Relaxed structures: amorphous SiO2/HfO2 with an oxide layer of 50% Cs and 50% Na

Each slab has the added oxide between SiO2 below and HfO2 above. Learned potentials melted, quenched and relaxed it. DFT then relaxed only its middle, for up to 12 steps.

A slab (Cs4Hf24Na4O100Si24), relaxed in r2SCAN:
156
Lattice="10.5 0 0 0 10.5 0 0 0 30" pbc="T T F"
O 0.666 5.363 5.485
O 9.705 2.914 5.567
O 4.953 0.424 5.925
O 2.442 7.147 5.854
O 10.183 0.298 5.994
O 7.594 1.298 6.005
O 0.193 8.203 6.091
O 2.316 9.972 6.091
Si 9.18 1.547 6.343
Si 10.303 4.247 6.3
O 4.221 5.457 6.333
Si 0.956 6.766 6.308
O 5.508 2.968 6.461
Si 6.073 1.426 6.607
O 6.653 5.391 6.598
O 4.506 8.368 6.553
Si 0.749 9.684 6.557
Si 3.874 9.891 6.628
O 9.153 5.271 6.759
Si 3.725 6.947 6.79
Si 5.353 4.503 6.978
O 0.578 3.699 7.622
Si 7.882 5.614 7.604
O 9.308 1.839 7.942
O 0.909 6.389 7.907
O 6.154 0.969 8.173
O 0.769 9.697 8.19
O 3.804 10.355 8.192
O 7.91 7.113 8.254
O 3.369 6.848 8.387
O 5.13 4.514 8.599
Si 10.492 2.656 8.717
O 7.689 4.542 8.825
Si 4.909 0.551 9.142
O 1.204 1.643 9.095
Si 2.011 6.292 9.093
O 6.003 9.236 9.312
Si 6.968 7.931 9.441
Si 0.743 0.115 9.511
Si 6.311 4.995 9.669
O 6.111 6.576 9.89
O 9.871 3.337 10.012
Na 3.846 3.376 10.141
O 2.076 4.983 10.056
O 1.629 7.498 10.148
O 9.77 0.102 10.177
O 4.781 1.301 10.519
O 8.13 8.171 10.561
O 1.85 10.1 10.558
O 7.31 0.858 11.039
O 5.968 4.209 11.013
Si 2.311 8.638 11.074
O 3.933 8.64 11.131
Si 8.856 0.494 11.471
Si 9.668 3.356 11.63
Si 5.897 1.085 11.812
Si 1.99 4.609 11.767
O 2.838 3.339 12.027
O 9.65 1.784 12.107
O 8.254 3.942 12.07
O 0.369 4.364 12.107
Na 0.048 6.711 12.141
Si 8.006 8.274 12.2
O 6.377 8.205 12.433
Si 6.664 3.928 12.517
O 2.427 5.998 12.511
Si 4.899 8.777 12.459
O 8.661 9.789 12.514
O 1.712 8.43 12.571
O 6.088 2.365 12.736
O 5.17 10.405 12.652
O 8.738 7.208 13.054
Si 2.514 7.321 13.548
O 4.039 8.001 13.6
Cs 1.896 1.024 13.746
O 6.349 4.771 13.769
O 1.894 7.021 14.924
O 0.092 2.072 15.393
Cs 4.166 5.053 15.667
Cs 7.817 6.572 15.725
Cs 7.628 2.226 15.975
Na 0.744 6.061 16.519
Hf 0.396 2.867 17.084
O 1.971 4.112 17.074
O 9.485 4.284 17.096
O 0.04 1.175 18.385
O 7.558 0.739 18.676
O 0.545 6.034 18.729
O 4.094 6.017 18.681
O 0.266 8.804 18.727
O 4.319 8.949 18.695
Na 2.202 9.914 18.719
O 4.13 3.478 18.84
O 7.359 3.497 18.807
O 7.468 5.979 18.768
O 7.613 8.718 18.777
O 0.533 3.585 19.146
Hf 2.312 4.799 19.076
Hf 9.243 4.819 19.113
Hf 5.969 9.886 19.192
Hf 9.282 10.086 19.155
Hf 5.755 4.858 19.313
O 2.318 1.151 20.07
O 5.571 1.06 20.224
Hf 7.501 2.167 20.285
Hf 0.577 7.499 20.251
Hf 3.955 7.53 20.261
Hf 0.532 2.047 20.37
Hf 3.923 2.252 20.414
Hf 7.596 7.364 20.355
O 2.324 6.309 20.456
O 9.311 6.304 20.542
O 9.282 0.975 20.639
O 5.75 6.344 20.641
O 9.127 3.527 20.754
O 2.356 3.619 20.834
O 2.305 8.751 20.775
O 5.886 8.838 20.826
O 9.239 8.825 20.813
O 5.8 3.552 20.864
O 0.525 2.397 22.476
O 4.028 2.395 22.471
O 7.527 2.399 22.471
O 0.534 7.648 22.458
O 4.028 7.646 22.469
O 7.527 7.648 22.462
O 0.533 4.923 22.66
O 4.031 4.922 22.661
O 7.531 4.926 22.659
O 0.531 10.178 22.655
O 4.032 10.174 22.667
O 7.529 10.176 22.662
Hf 2.28 9.06 22.947
Hf 9.28 9.063 22.941
Hf 2.281 3.807 22.954
Hf 5.781 3.809 22.95
Hf 9.28 3.811 22.955
Hf 5.781 9.06 22.952
Hf 0.533 6.399 24.044
Hf 7.532 6.398 24.047
Hf 0.53 1.142 24.056
Hf 4.031 1.145 24.056
Hf 7.531 1.147 24.055
Hf 4.032 6.393 24.051
O 2.28 2.439 24.43
O 5.778 2.44 24.425
O 9.274 2.443 24.432
O 2.275 7.691 24.421
O 5.784 7.689 24.424
O 9.282 7.694 24.411
O 9.283 -0.001 24.472
O 2.283 5.249 24.476
O 5.782 5.247 24.475
O 9.283 5.254 24.474
O 2.277 10.497 24.475
O 5.783 10.497 24.483

A slab (Cs4Hf24Na4O100Si24), relaxed in r2SCAN:
156
Lattice="10.5 0 0 0 10.5 0 0 0 30" pbc="T T F"
O 9.567 7.525 5.439
O 6.724 8.22 5.417
O 1.742 6.793 5.894
O 4.538 7.1 5.938
Si 8.147 7.855 6.207
Si 0.199 6.823 6.417
Si 5.357 8.448 6.356
O 7.968 3.675 6.587
O 10.166 5.298 6.667
Si 3.17 6.574 6.667
O 4.016 9.436 6.698
O 6.979 1.038 6.88
O 5.403 3.307 6.867
O 3.407 5.007 6.918
O 8.493 9.266 6.989
O 7.877 6.436 7.051
Si 6.842 2.643 7.215
Si 8.683 5.002 7.273
O 6.141 8.973 7.713
Si 7.304 10.127 7.7
Si 4.506 4.257 7.834
O 0.11 7.643 7.819
O 3.148 7.397 8.071
Si 3.329 9.028 8.146
O 1.824 9.548 8.396
O 5.345 5.358 8.747
O 6.963 2.756 8.825
O 3.683 3.305 8.845
O 8.854 4.557 8.846
Si 0.592 8.653 8.983
O 7.638 0.006 9.227
O 9.391 1.949 9.473
O 4.172 9.455 9.462
O 10.077 9.801 9.466
Si 8.341 3.199 9.603
Si 9.039 0.417 9.943
Na 8.951 6.429 10.196
O 0.763 7.545 10.16
Si 4.185 2.939 10.363
Si 5.557 5.512 10.399
O 4.721 1.382 10.453
Si 3.854 0.028 10.668
O 6.902 6.241 10.709
O 2.328 0.579 10.895
O 5.361 3.913 10.856
O 8.28 3.598 11.149
O 4.297 6.243 11.149
O 2.838 3.094 11.268
O 8.901 0.313 11.571
O 0.341 2.014 11.733
Si 1.951 1.886 11.831
Si 0.988 7.269 11.758
O 4.155 9.741 12.059
O 1.971 6.085 12.21
O 1.641 8.663 12.233
O 9.963 6.928 12.275
Si 3.594 6.066 12.628
Si 9.769 1.198 12.652
Si 8.797 3.794 12.672
Cs 6.86 8.22 12.903
O 10.278 4.44 12.959
Si 3.052 8.942 12.993
O 8.753 2.295 13.322
O 8.058 5.11 13.342
O 2.256 1.71 13.417
O 3.78 7.57 13.372
O 4.113 4.992 13.627
Si 9.607 5.866 13.552
O 0.065 0.344 13.764
O 2.602 9.824 14.245
Si 1.59 0.582 14.407
Na 6.051 4.369 14.767
O 9.889 6.49 14.927
O 1.546 0.994 15.938
Cs 1.663 4.663 15.875
Cs 5.141 1.154 16.292
Cs 5.061 7.145 16.279
Na 8.996 7.975 16.523
O 6.715 3.815 16.758
O 7.018 9.351 16.899
Na 8.797 0.888 16.977
O 2.988 9.521 17.031
O 0.111 9.557 16.974
Si 1.558 10.24 17.135
O 8.892 2.688 18.583
O 1.529 0.313 18.659
O 4.868 2.794 18.696
Hf 6.81 4.026 18.667
O 8.702 7.993 18.718
O 5.068 8.063 18.736
O 5.119 0.074 18.849
O 1.614 2.921 18.786
O 8.622 5.228 18.794
O 5.043 5.323 18.753
O 1.619 5.388 18.779
O 8.624 0.021 18.931
O 1.595 8.24 18.942
Hf 6.876 9.284 18.889
Hf 10.338 3.998 19.245
Hf 3.452 9.228 19.161
Hf 10.274 9.197 19.23
Hf 3.345 4.017 19.293
O 6.877 2.588 20.205
Hf 5.146 1.455 20.31
Hf 8.576 1.461 20.317
Hf 8.544 6.622 20.304
Hf 1.607 6.731 20.343
Hf 5.181 6.663 20.322
Hf 1.599 1.492 20.377
O 6.877 7.83 20.435
O 3.405 7.779 20.598
O 3.27 0.054 20.729
O 3.333 2.587 20.705
O 10.357 2.597 20.685
O 6.83 5.313 20.744
O 10.307 7.768 20.653
O 6.845 0.117 20.776
O 10.446 0.051 20.774
O 3.351 5.298 20.816
O 10.361 5.28 20.793
O 1.598 1.207 22.459
O 5.109 1.208 22.456
O 8.603 1.214 22.456
O 1.606 6.456 22.451
O 5.101 6.459 22.454
O 8.602 6.461 22.451
O 1.603 3.927 22.648
O 5.102 3.929 22.644
O 1.601 9.179 22.649
O 8.601 9.184 22.648
O 8.602 3.934 22.651
O 5.102 9.181 22.653
Hf 3.353 5.045 22.935
Hf 6.851 5.048 22.934
Hf 10.354 5.045 22.934
Hf 3.352 10.293 22.939
Hf 6.852 10.299 22.941
Hf 10.351 10.299 22.94
Hf 1.602 2.46 24.042
Hf 5.103 2.462 24.038
Hf 8.602 2.461 24.043
Hf 1.601 7.707 24.037
Hf 5.101 7.708 24.04
Hf 8.601 7.711 24.036
O 3.354 1.164 24.409
O 6.856 1.167 24.417
O 10.349 1.165 24.417
O 3.352 6.412 24.41
O 6.851 6.415 24.409
O 10.354 6.415 24.406
O 3.353 3.606 24.465
O 6.85 3.61 24.463
O 10.353 3.608 24.466
O 3.349 8.855 24.468
O 6.852 8.857 24.466
O 10.35 8.856 24.465

A slab (Cs4Hf24Na4O100Si24), relaxed in r2SCAN:
156
Lattice="10.5 0 0 0 10.5 0 0 0 30" pbc="T T F"
O 8.241 4.316 5.465
O 5.349 4.508 5.597
O 0.232 5.026 5.584
O 10.277 2.437 5.986
O 2.716 5.594 5.998
O 0.695 7.567 6.054
Si 9.689 3.949 6.17
O 0.072 10.287 6.233
Si 6.854 4.629 6.279
O 8.18 1.117 6.426
Si 1.188 6.043 6.402
O 2.595 9.152 6.413
Si 3.985 4.705 6.523
O 5.634 1.477 6.646
Si 0.996 9.025 6.721
Si 9.772 1.103 6.785
O 3.477 3.138 6.761
O 6.851 6.189 6.789
O 5.046 8.304 7.226
Si 7.044 1.832 7.341
O 6.988 3.467 7.431
Si 4.295 1.884 7.458
Si 3.743 9.258 7.562
Si 5.669 6.847 7.729
O 3.729 0.395 7.776
O 9.613 4.097 7.797
O 4.532 5.652 7.773
O 0.929 5.877 8.012
O 0.747 9.041 8.332
O 9.845 1.242 8.436
O 7.288 1.22 8.837
O 4.702 2.615 8.843
Si 10.188 5.199 8.836
O 3.22 8.6 8.956
O 8.946 6.193 9.12
O 6.398 7.083 9.154
Si 8.74 1.393 9.626
Na 2.816 6.141 9.614
Si 1.759 8.986 9.632
O 6.662 4.57 9.744
Si 7.443 6.033 9.809
Si 5.347 3.585 10.033
O 8.692 2.917 10.132
O 0.084 4.613 10.31
O 1.904 10.411 10.356
O 4.248 4.726 10.506
O 1.553 7.779 10.715
O 9.201 0.504 10.893
O 5.494 2.61 11.309
Si 9.545 3.694 11.266
O 7.63 6.662 11.263
Si 2.26 0.099 11.96
O 10.339 2.591 12.112
Si 4.317 5.147 12.125
O 3.414 6.51 12.149
O 3.32 1.285 12.192
O 8.456 4.439 12.211
Si 2.201 7.668 12.308
Si 9.851 1.014 12.384
O 2.93 9.166 12.422
O 5.859 5.339 12.585
Si 7.475 5.746 12.601
O 0.81 0.284 12.657
Si 4.521 2.344 12.655
O 3.753 3.828 12.882
O 8.812 0.823 13.53
O 1.208 7.366 13.451
Cs 6.178 9.347 13.714
O 5.373 1.863 13.872
O 7.913 6.479 13.88
Na 7.575 2.783 14.188
Na 9.663 7.766 14.281
Na 7.713 5.927 16.048
O 8.292 3.773 16.145
O 7.376 8.211 16.169
Cs 2.638 7.087 16.38
Cs 8.009 0.658 16.514
Cs 2.689 2.064 16.503
Si 9.441 3.999 17.213
O 10.086 5.526 17.249
O 5.515 6.458 17.194
Si 6.195 7.972 17.2
O 5.137 9.232 17.238
O 10.456 2.71 17.287
O 6.598 7.969 18.837
O 8.978 3.964 18.873
O 1.216 7.79 18.93
O 1.195 0.63 18.98
O 3.922 0.856 19.043
O 6.42 0.862 19.033
O 3.869 4.215 19.02
O 6.362 4.152 19.044
O 9.199 0.628 19.132
O 9.235 7.82 19.125
O 1.041 4.247 19.193
Hf 5.185 5.903 19.23
O 4.017 7.713 19.172
Hf 0.006 6.078 19.265
Hf 5.178 9.617 19.298
Hf 0.02 2.38 19.356
Hf 5.244 2.513 19.541
Hf 0.01 9.468 19.524
Hf 7.803 4.231 20.547
Hf 2.574 0.718 20.579
Hf 7.806 0.747 20.601
Hf 2.52 4.269 20.587
O 6.691 6.059 20.622
Hf 2.613 7.724 20.585
Hf 7.823 7.784 20.554
O 1.477 2.425 20.807
O 1.446 6.066 20.786
O 6.67 9.505 20.772
O 9.213 5.89 20.911
O 1.429 9.46 20.913
O 6.679 2.502 20.954
O 9.212 2.512 21.001
O 3.969 5.93 21.012
O 3.951 9.55 20.996
O 3.962 2.504 21.076
O 9.202 9.484 21.09
O 2.812 0.735 22.706
O 8.062 0.738 22.708
O 2.814 4.242 22.707
O 8.063 4.235 22.707
O 2.813 7.737 22.707
O 8.062 7.739 22.707
O 0.089 0.735 22.903
O 5.342 0.737 22.904
O 0.093 4.236 22.903
O 5.341 4.237 22.905
O 0.091 7.732 22.904
O 5.341 7.738 22.902
Hf 4.23 2.486 23.188
Hf 9.478 2.487 23.189
Hf 4.228 5.987 23.19
Hf 9.478 5.984 23.19
Hf 4.228 9.488 23.189
Hf 9.477 9.484 23.189
Hf 1.564 0.734 24.29
Hf 6.816 0.736 24.294
Hf 1.566 4.236 24.293
Hf 6.815 4.236 24.294
Hf 1.565 7.733 24.293
Hf 6.814 7.737 24.292
O 0.42 2.486 24.716
O 2.862 2.488 24.658
O 5.67 2.486 24.719
O 8.112 2.49 24.665
O 0.418 5.984 24.72
O 2.861 5.989 24.665
O 5.668 5.988 24.717
O 8.109 5.987 24.662
O 0.421 9.484 24.713
O 2.862 9.486 24.664
O 5.671 9.489 24.716
O 8.113 9.487 24.665

A slab (Cs4Hf24Na4O100Si24), relaxed in r2SCAN:
156
Lattice="10.5 0 0 0 10.5 0 0 0 29" pbc="T T F"
O 6.974 1.133 5.047
O 4.211 0.313 5.228
O 9.504 0.503 5.237
O 8.792 3.213 5.237
O 1.548 0.157 5.271
Si 8.408 1.641 5.636
O 10.424 8.464 5.765
Si 5.689 0.572 5.898
Si 2.854 0.858 5.944
O 9.564 5.928 5.885
Si 0.152 10.073 5.931
O 3.076 2.492 6.019
Si 8.686 4.574 6.182
O 7.142 5.053 6.164
O 6.045 9.573 6.392
Si 9.586 7.378 6.662
O 4.683 4.481 6.781
O 8.088 7.968 6.762
O 5.433 1.809 6.935
Si 4.251 2.934 7.08
Si 5.97 5.375 7.228
O 8.391 1.663 7.271
O 5.741 6.997 7.307
Si 6.633 8.383 7.305
O 2.651 0.529 7.554
O 0.504 2.255 7.609
O 0.215 10.229 7.566
O 9.149 4.119 7.676
Si 9.465 2.589 8.073
Si 1.196 0.878 8.188
O 10.138 7.206 8.196
O 3.826 2.789 8.62
O 6.43 4.784 8.664
O 6.766 9.087 8.747
O 9.408 2.046 9.596
O 1.385 1.209 9.733
Si 10.067 7.031 9.832
Si 3.619 3.254 10.138
O 0.243 5.607 10.2
Si 6.384 4.567 10.265
Si 6.615 9.555 10.268
O 5.366 0.083 10.403
O 2.398 4.237 10.438
O 8.576 7.008 10.517
O 0.225 8.371 10.489
O 4.925 4.028 10.649
Si 0.086 1.72 10.668
O 7.576 3.632 10.831
O 7.927 10.312 10.782
O 3.665 1.908 11.038
O 6.337 5.918 11.11
Si 1.029 4.622 11.279
O 6.421 8.353 11.34
Na 2.509 0.002 11.448
O 0.364 3.102 11.431
O 0.199 0.377 11.561
Si 4.965 1.098 11.608
Si 7.365 7.046 11.604
Si 0.214 9.236 11.89
O 6.084 2.093 12.156
O 8.685 1.59 12.324
Si 7.572 2.806 12.279
Si 8.249 10.489 12.387
O 1.101 5.279 12.7
O 9.289 9.253 12.692
O 4.328 0.21 12.782
Cs 3.647 7.202 12.822
O 1.471 8.953 12.759
O 7.738 6.791 13.163
Na 4.73 3.86 13.412
O 7.772 3.701 13.543
O 7.131 10.327 13.491
Na 9.446 5.218 13.609
O 3.149 2.299 14.03
Si 3.965 0.97 14.249
O 5.673 5.614 14.527
Cs 0.373 1.866 14.732
Si 6.908 6.605 14.678
O 3.226 10.18 14.949
O 5.396 1.257 14.961
O 6.505 8.123 15.087
Cs 10.341 8.226 15.407
Hf 6.519 10.102 15.424
Na 6.836 3.576 15.591
O 8.059 6.046 15.736
O 8.057 0.216 16.446
Cs 3.997 5.451 16.936
Hf 3.086 9.844 16.863
O 1.173 10.376 16.86
O 5.119 10.084 16.988
O 2.951 8.045 17.658
O 6.684 4.487 17.765
Hf 8.029 6.008 17.865
O 9.806 7.013 18.009
O 6.607 7.314 18.02
O 6.515 1.904 18.172
O 9.998 1.952 18.203
O 3.087 1.036 18.322
Hf 8.271 0.762 18.397
Hf 0.895 0.434 18.727
Hf 5.145 0.483 18.831
O 9.632 9.867 18.962
O 1.409 4.005 19.258
O 6.922 10.007 19.26
O 4.573 4.062 19.417
O 8.589 4.542 19.395
Hf 6.523 3.452 19.477
Hf 2.978 7.917 19.705
Hf 10.139 7.989 19.674
O 1.463 9.299 19.671
O 4.486 9.328 19.685
Hf 3.008 2.938 19.776
Hf 10.073 3.285 19.781
Hf 6.316 8.139 19.768
O 8.259 1.971 20.166
O 1.272 6.857 20.236
O 4.721 6.892 20.229
O 8.222 7.273 20.188
O 1.239 1.71 20.288
O 4.822 1.775 20.295
O 2.999 2.977 21.878
O 6.511 2.975 21.881
O 10.007 2.977 21.881
O 3.003 8.224 21.873
O 6.511 8.225 21.875
O 10.006 8.225 21.874
O 3.002 0.448 22.073
O 6.507 0.447 22.07
O 10.004 0.448 22.075
O 3.006 5.697 22.073
O 6.504 5.695 22.069
O 10.003 5.696 22.073
Hf 1.253 1.564 22.364
Hf 4.754 1.561 22.357
Hf 8.256 1.565 22.362
Hf 1.253 6.811 22.355
Hf 4.755 6.811 22.358
Hf 8.254 6.813 22.356
Hf 3.003 4.225 23.465
Hf 6.504 4.228 23.464
Hf 10.003 4.226 23.466
Hf 3.003 9.472 23.459
Hf 6.506 9.476 23.46
Hf 10.004 9.473 23.461
O 1.256 2.929 23.84
O 4.751 2.93 23.828
O 8.259 2.931 23.839
O 1.256 8.176 23.83
O 4.755 8.18 23.828
O 8.257 8.179 23.831
O 1.253 0.119 23.89
O 4.755 0.12 23.882
O 8.254 0.122 23.889
O 1.253 5.373 23.887
O 4.755 5.373 23.89
O 8.25 5.374 23.887

A slab (Cs4Hf24Na4O100Si24), relaxed in r2SCAN:
156
Lattice="10.5 0 0 0 10.5 0 0 0 29" pbc="T T F"
O 3.003 5.303 5.051
O 2.218 7.992 5.085
O 0.328 6.162 5.284
O 0.389 10.054 5.321
O 3.007 0.001 5.614
O 3.948 2.685 5.605
Si 1.937 6.441 5.589
O 8.006 0.011 5.742
O 5.602 4.932 5.831
O 9.13 8.247 5.81
Si 1.809 9.397 5.846
Si 4.059 4.326 5.897
O 8.254 5.712 6.049
Si 9.46 9.825 6.105
Si 9.542 6.713 6.162
Si 3.913 1.186 6.324
O 5.473 0.71 6.479
Si 6.841 5.403 6.829
Si 6.946 0.243 6.986
O 2.064 6.485 7.214
O 3.537 4.511 7.378
O 1.465 8.93 7.409
O 9.767 10.467 7.595
O 6.519 6.773 7.652
O 10.076 6.903 7.689
O 3.166 1.264 7.769
O 7.665 1.368 7.937
O 7.048 4.171 7.884
O 6.835 9.361 7.856
Si 1.074 7.456 8.05
Si 9.141 1.09 8.611
Si 6.793 7.977 8.711
O 10.055 2.446 8.847
Si 3.518 4.237 8.931
O 4.895 3.451 9.202
Si 2.87 0.75 9.269
O 2.213 3.451 9.334
Si 6.439 3.808 9.327
O 3.287 9.657 9.463
O 1.192 7.182 9.631
O 1.399 1.141 9.723
O 8.047 7.707 9.711
O 5.526 8.185 9.725
O 3.638 5.628 9.759
Si 0.798 2.84 9.905
O 8.929 0.307 10.016
O 0.177 4.582 10.14
O 6.591 5.174 10.206
O 3.941 1.457 10.283
O 7.039 2.63 10.291
Si 4.301 8.911 10.486
Si 0.643 6.014 10.656
Si 3.472 6.166 11.259
Si 8.451 7.566 11.275
O 3.555 7.763 11.344
O 9.878 6.784 11.434
Si 9.014 0.127 11.593
O 0.745 2.645 11.565
O 1.932 5.827 11.742
O 4.772 9.952 11.659
Si 4.15 0.96 11.785
Si 6.38 5.359 11.784
Si 6.845 2.381 11.889
O 8.516 9.072 11.947
O 4.785 5.604 12.141
O 7.339 6.655 12.147
O 0.005 0.24 12.226
O 7.996 1.271 12.268
O 5.382 1.853 12.428
O 2.717 1.008 12.548
O 6.894 3.949 12.523
Si 1.1 1.461 12.644
Cs 9.88 4.46 13.49
O 0.78 1.895 14.129
Cs 9.512 10.078 14.979
Cs 2.299 7.28 15.199
Cs 6.045 7.718 15.224
O 7.726 1.849 15.335
Na 5.873 3.639 15.315
Na 5.695 0.741 15.468
O 3.984 9.718 15.774
Na 2.095 2.7 15.864
O 7.715 4.575 16.14
O 3.936 4.446 16.18
O 0.137 3.957 16.398
Hf 8.878 2.929 16.45
O 5.226 1.153 17.664
O 9.542 1.29 17.666
O 1.994 8.743 17.701
Hf 3.93 9.98 17.666
O 2.102 0.913 17.822
O 5.675 6.369 17.767
O 5.686 8.979 17.773
O 9.405 9.018 17.781
O 2.122 5.89 17.924
O 9.226 6.293 17.871
Hf 4.119 4.963 18.014
Hf 7.379 5.257 18.027
Na 7.469 10.265 18.102
Hf 0.304 4.999 18.179
Hf 0.516 9.995 18.303
O 8.714 3.712 18.425
O 5.966 3.872 18.476
O 3.6 3.338 19.078
Hf 5.475 2.117 19.336
O 0.611 3.353 19.304
Hf 2.216 7.46 19.416
Hf 9.145 7.695 19.438
Hf 5.684 7.761 19.39
Hf 2.197 2.039 19.482
Hf 9.3 2.137 19.491
O 3.834 8.698 19.471
O 7.457 8.692 19.727
O 7.404 1.38 19.773
O 0.494 8.695 19.809
O 0.393 0.846 19.934
O 0.39 6.156 19.907
O 3.925 6.185 19.855
O 7.453 6.154 19.869
O 3.889 0.918 19.967
O 2.164 2.101 21.579
O 5.661 2.102 21.576
O 9.162 2.103 21.577
O 2.164 7.349 21.563
O 9.171 7.349 21.56
O 5.668 7.352 21.562
O 2.167 4.819 21.762
O 5.666 4.823 21.755
O 9.166 4.822 21.76
O 2.165 10.074 21.767
O 5.664 10.076 21.771
O 9.167 10.076 21.765
Hf 0.417 5.937 22.043
Hf 3.916 5.938 22.042
Hf 7.416 5.94 22.041
Hf 0.416 0.69 22.059
Hf 3.915 0.691 22.063
Hf 7.416 0.691 22.06
Hf 9.167 8.598 23.148
Hf 2.166 3.354 23.161
Hf 5.665 3.358 23.156
Hf 9.164 3.355 23.159
Hf 2.165 8.598 23.151
Hf 5.666 8.6 23.152
O 0.411 2.056 23.533
O 3.917 2.059 23.536
O 7.413 2.061 23.532
O 0.415 7.301 23.519
O 3.919 7.306 23.514
O 7.418 7.307 23.514
O 0.416 4.499 23.576
O 3.917 4.504 23.577
O 7.413 4.505 23.575
O 0.416 9.743 23.58
O 3.912 9.747 23.586
O 7.419 9.747 23.581

A slab (Cs4Hf24Na4O100Si24), relaxed in r2SCAN:
156
Lattice="10.5 0 0 0 10.5 0 0 0 29" pbc="T T F"
O 7.656 1.917 5.326
O 2.867 2.865 5.291
O 5.545 3.432 5.257
O 0.218 3.483 5.253
O 0.972 0.906 5.389
O 0.403 8.743 5.446
O 8.999 10.304 5.446
O 10.279 6.094 5.563
O 8.203 4.44 5.662
Si 1.363 2.436 5.779
Si 7.058 3.302 5.874
Si 9.795 4.607 6.013
O 2.228 7.192 5.976
Si 0.024 10.211 5.967
Si 4.264 2.882 6.137
Si 7.805 0.562 6.191
Si 0.621 7.326 6.186
O 6.435 10.212 6.187
O 4.045 9.175 6.436
O 4.459 1.349 6.666
Si 3.308 7.849 6.984
Si 5.028 10.358 6.969
O 4.31 6.599 7.274
O 1.403 2.57 7.401
O 6.815 3.069 7.445
O 4.238 3.925 7.394
O 10.083 4.404 7.625
O 0.079 10.281 7.605
O 8.265 0.832 7.736
O 2.075 5.135 7.806
O 0.199 7.421 7.771
Na 6.685 6.542 7.904
Si 3.682 5.298 8.028
Si 1.043 3.939 8.201
O 2.537 8.238 8.373
O 5.268 10.115 8.548
Si 9.358 0.05 8.657
O 8.568 9.129 8.913
Si 7.094 3.15 9.053
Si 1.14 7.743 9.071
O 6.168 1.906 9.52
O 6.742 4.706 9.455
O 4.053 5.442 9.556
O 8.56 2.914 9.65
O 1.088 3.55 9.732
O 1.349 6.387 9.949
Si 5.654 0.44 9.95
O 7.256 7.179 10.001
O 9.665 0.723 10.053
O 0.578 8.825 10.105
Si 7.844 8.679 10.291
O 6.641 9.782 10.59
Si 7.155 5.69 10.792
Si 8.931 1.921 10.931
O 4.469 0.874 11.008
Si 4.304 5.222 11.144
Si 1.014 3.241 11.312
O 4.371 3.62 11.396
Si 1.539 6.162 11.547
O 8.888 8.588 11.515
O 5.71 5.842 11.571
O 2.223 2.235 11.695
O 8.304 5.196 11.697
Si 0.046 8.78 11.703
O 10.142 2.593 11.784
O 7.725 1.6 11.872
Si 3.84 2.149 11.864
O 3.145 6.093 11.889
O 1.085 4.686 12.048
O 0.698 7.32 12.272
O 0.414 9.952 12.622
Na 7.534 3.539 13.066
O 4.142 1.953 13.426
Cs 7.099 9.921 13.541
Cs 1.137 1.071 14.716
O 6.165 2.796 14.882
Cs 10.251 5.749 14.923
Si 4.647 2.171 14.986
O 7.231 5.958 15.118
O 4.534 0.655 15.601
O 3.829 3.268 15.856
Cs 3.848 6.718 15.87
O 8.732 10.034 15.931
Na 7.329 1.281 16.002
O 8.727 3.263 16.006
Hf 7.051 4.387 16.09
Na 7.698 7.858 16.407
O 2.593 9.111 17.072
O 5.412 8.778 17.446
Hf 4.08 10.386 17.549
O 0.4 4.635 17.624
O 5.548 4.705 17.556
Hf 9.438 10.431 17.63
O 0.281 1.474 17.718
O 2.935 1.576 17.684
O 5.529 1.625 17.762
O 8.097 4.98 17.753
O 10.316 8.444 17.802
Hf 4.199 3.161 17.926
Hf 9.357 3.33 18.018
O 8.226 1.482 18.058
O 2.411 6.72 18.728
Hf 1.702 8.588 18.777
O 7.901 9.522 18.823
O 7.673 6.99 19.128
Hf 1.606 1.606 19.226
O 2.671 3.519 19.2
Hf 6.129 8.423 19.238
Hf 1.361 5.101 19.25
Hf 6.716 5.055 19.272
O 2.688 10.255 19.346
Hf 6.727 1.623 19.37
Hf 9.243 8.138 19.48
O 7.882 3.354 19.582
O 0.162 3.156 19.787
O 5.371 3.221 19.757
O 5.323 6.634 19.811
O 10.497 9.965 19.754
O 5.454 10.3 19.754
O 10.493 6.629 19.856
O 1.37 1.433 21.438
O 6.619 1.433 21.436
O 1.372 4.934 21.439
O 6.622 4.935 21.438
O 1.371 8.433 21.437
O 6.621 8.433 21.438
O 4.092 1.431 21.632
O 9.343 1.431 21.631
O 4.092 4.93 21.633
O 9.344 4.93 21.633
O 4.093 8.429 21.633
O 9.343 8.43 21.633
Hf 5.206 3.18 21.921
Hf 10.458 3.18 21.921
Hf 5.208 6.68 21.922
Hf 10.457 6.681 21.922
Hf 5.206 10.18 21.92
Hf 10.456 10.181 21.92
Hf 2.621 1.429 23.021
Hf 7.87 1.429 23.021
Hf 2.621 4.929 23.024
Hf 7.871 4.929 23.023
Hf 2.621 8.427 23.023
Hf 7.871 8.428 23.021
O 1.325 3.183 23.395
O 3.767 3.179 23.447
O 6.575 3.183 23.393
O 9.017 3.179 23.446
O 1.324 6.684 23.397
O 3.766 6.676 23.446
O 6.574 6.683 23.397
O 9.015 6.678 23.445
O 1.325 10.183 23.395
O 3.766 10.178 23.444
O 6.574 10.184 23.394
O 9.016 10.178 23.444
